Relaxed surfaces of KBa2Bi2O7 (I4/mmm)

Miller indices refer to the conventional cell with roughly a = 4.2 Å, c = 21.8 Å. A slab's termination, or an adsorbate's site, needn't be the most stable one. Unless it was free, the lattice is the bulk crystal's, which may come from another functional.

A (001) slab (2 Ba, 2 Bi, 1 K and 7 O atoms), relaxed in r2SCAN with the first 2 atoms held:
12
Lattice="4.3067 0 0 0 4.3067 0 0 0 24.6155" pbc="T T F"
Ba 2.153 2.153 11.952
O 0 0 12.172
K 2.153 2.153 8.033
O 0 0 8.068
Bi 0 0 10.05
O 2.153 0 10.248
O 0 2.153 10.248
O 2.153 2.153 14.585
Ba 0 0 14.809
O 2.153 0 16.605
O 0 2.153 16.605
Bi 2.153 2.153 16.676

A (001) slab (2 Ba, 2 Bi, 1 K and 7 O atoms), relaxed in r2SCAN:
12
Lattice="4.3067 0 0 0 4.3067 0 0 0 24.345" pbc="T T F"
O 0 0 7.928
Ba 2.153 2.153 8.15
O 2.153 0 9.921
O 0 2.153 9.921
Bi 0 0 10.041
O 0 0 12.172
K 2.153 2.153 12.172
Bi 0 0 14.304
O 2.153 0 14.424
O 0 2.153 14.424
Ba 2.153 2.153 16.195
O 0 0 16.417

A (101) slab (12 Ba, 12 Bi, 6 K and 42 O atoms), relaxed in r2SCAN:
72
Lattice="8.6133 0 0 -2.1533 11.1472 0 0 0 28.4767" pbc="T T F"
K -0.007 10.773 8.291
O 0.06 2.034 8.48
O 4.249 2.038 8.479
Ba 6.464 3.459 8.794
Ba 2.152 3.539 8.874
O 0.003 8.198 9.406
O 6.471 5.897 9.634
O 2.14 5.939 9.67
Bi 6.449 8.048 9.653
Bi 2.163 8.077 9.677
O 4.304 8.089 9.685
O 2.062 10.381 9.988
O 6.551 10.378 9.996
Bi -0.013 1.235 10.397
Bi 4.321 1.24 10.396
O 2.154 1.377 10.526
O 6.461 1.42 10.562
O 0.004 3.276 11.055
O 4.303 3.276 11.056
Ba -0.007 5.87 11.38
Ba 4.313 5.863 11.395
O 6.524 7.831 11.763
O 2.081 7.862 11.779
K 4.313 9.912 12.013
K -0.005 9.917 12.083
O 0.004 0.865 12.572
O 4.305 0.863 12.57
Ba 2.154 2.703 12.916
Ba 6.46 2.723 12.927
O 2.159 5.359 13.442
O 6.452 5.358 13.448
O -0.003 7.299 13.844
O 4.308 7.327 13.801
Bi 2.147 7.437 13.853
Bi 6.465 7.436 13.851
O 2.153 9.483 14.238
O 6.46 9.483 14.238
Bi -0.005 0.384 14.625
Bi 4.313 0.383 14.624
O 6.463 0.521 14.633
O 2.152 0.492 14.676
O 0.008 2.461 15.029
O 4.301 2.461 15.034
Ba 0 5.097 15.55
Ba 4.306 5.116 15.561
O 2.155 6.957 15.907
O 6.456 6.955 15.904
K 4.311 9.05 16.394
K -0.006 9.054 16.464
O 2.225 11.105 16.698
O 6.396 11.136 16.714
Ba 6.467 1.949 17.097
Ba 2.147 1.956 17.082
O 2.157 4.544 17.42
O 6.456 4.544 17.421
O -0.001 6.4 17.915
O 4.306 6.443 17.95
Bi 2.139 6.58 18.081
Bi 6.473 6.585 18.08
O 2.245 8.586 18.488
O 6.369 8.589 18.481
O -0.011 1.922 18.842
O 4.32 1.881 18.806
O 0.003 10.878 18.791
Bi 2.144 10.889 18.8
Bi 6.471 10.919 18.823
O 4.303 10.769 19.071
Ba 4.308 4.28 19.603
Ba -0.004 4.361 19.682
O 2.211 5.781 19.997
O 6.4 5.786 19.997
K 4.313 8.194 20.186

A (100) slab (10 Ba, 10 Bi, 5 K and 35 O atoms), relaxed in r2SCAN:
60
Lattice="4.3067 0 0 0 21.8745 0 0 0 24.4133" pbc="T T F"
O 2.153 10.937 7.796
O 0 2.439 7.979
O 0 8.69 7.995
Bi 2.153 8.784 7.97
Bi 2.153 13.091 7.97
O 0 13.184 7.995
O 0 19.436 7.979
Ba 2.153 4.107 8.09
Ba 2.153 17.767 8.09
K 2.153 0 8.152
O 2.153 6.624 8.293
O 2.153 15.251 8.293
O 0 0 9.931
K 0 10.937 9.937
Bi 0 2.137 10.041
Bi 0 19.737 10.041
O 2.153 2.216 10.1
Ba 0 6.925 10.07
O 2.153 8.861 10.092
O 2.153 13.013 10.092
Ba 0 14.949 10.07
O 2.153 19.658 10.1
O 0 4.272 10.207
O 0 17.603 10.207
K 2.153 0 12.207
O 0 2.094 12.207
Ba 2.153 4.086 12.207
O 2.153 6.751 12.207
O 0 8.749 12.207
Bi 2.153 8.868 12.207
O 2.153 10.937 12.207
Bi 2.153 13.006 12.207
O 0 13.125 12.207
O 2.153 15.123 12.207
Ba 2.153 17.788 12.207
O 0 19.78 12.207
O 0 4.272 14.207
O 0 17.603 14.207
O 2.153 2.216 14.314
Ba 0 6.925 14.344
O 2.153 8.861 14.321
O 2.153 13.013 14.321
Ba 0 14.949 14.344
O 2.153 19.658 14.314
Bi 0 2.137 14.372
Bi 0 19.737 14.372
O 0 0 14.482
K 0 10.937 14.476
O 2.153 6.624 16.12
O 2.153 15.251 16.12
K 2.153 0 16.261
Ba 2.153 4.107 16.323
Ba 2.153 17.767 16.323
O 0 2.439 16.434
O 0 8.69 16.418
Bi 2.153 8.784 16.443
Bi 2.153 13.091 16.443
O 0 13.184 16.418
O 0 19.436 16.434
O 2.153 10.937 16.618
